Relaxed structures: AgAt

One point defect at a time was put into AgAt: Ag vacancy; At vacancy. The perfect cell has 32 atoms. Its lattice was held, and the atoms relaxed.

AgAt (F-43m), relaxed in r2SCAN:
{"group": "F-43m", "cell": {"a": 6.761}, "sites": [["Ag", "4a", 0, 0, 0], ["At", "4d", 0.25, 0.25, 0.75]]}

AgAt (F-43m), relaxed in PBEsol:
{"group": "F-43m", "cell": {"a": 6.638}, "sites": [["Ag", "4a", 0, 0, 0], ["At", "4d", 0.25, 0.25, 0.75]]}

A neutral Ag vacancy in AgAt (F-43m), 32-atom cell, relaxed in r2SCAN:
{"group": "I-43m", "cell": {"a": 13.523}, "sites": [["Ag", "6b", 0, 0, 0.5], ["Ag", "24g", 0.0058, 0.246, 0.754], ["At", "8c", 0.1172, 0.1172, 0.8828], ["At", "24g", 0.1256, 0.1256, 0.3741]]}

A neutral Ag vacancy in AgAt (F-43m), 32-atom cell, relaxed in PBEsol:
{"group": "I-43m", "cell": {"a": 13.276}, "sites": [["Ag", "6b", 0, 0, 0.5], ["Ag", "24g", 0.0052, 0.2459, 0.7541], ["At", "8c", 0.1164, 0.1164, 0.8836], ["At", "24g", 0.1257, 0.3743, 0.6257]]}

A neutral At vacancy in AgAt (F-43m), 32-atom cell, relaxed in r2SCAN:
{"group": "I-43m", "cell": {"a": 13.523}, "sites": [["Ag", "8c", 0.2415, 0.2415, 0.2415], ["Ag", "24g", 0.1251, 0.3707, 0.3707], ["At", "6b", 0, 0, 0.5], ["At", "24g", 0.0059, 0.2422, 0.2422]]}

A neutral At vacancy in AgAt (F-43m), 32-atom cell, relaxed in PBEsol:
{"group": "I-43m", "cell": {"a": 13.276}, "sites": [["Ag", "8c", 0.2428, 0.2428, 0.2428], ["Ag", "24g", 0.126, 0.3716, 0.3716], ["At", "6b", 0, 0, 0.5], ["At", "24g", 0.0073, 0.242, 0.242]]}
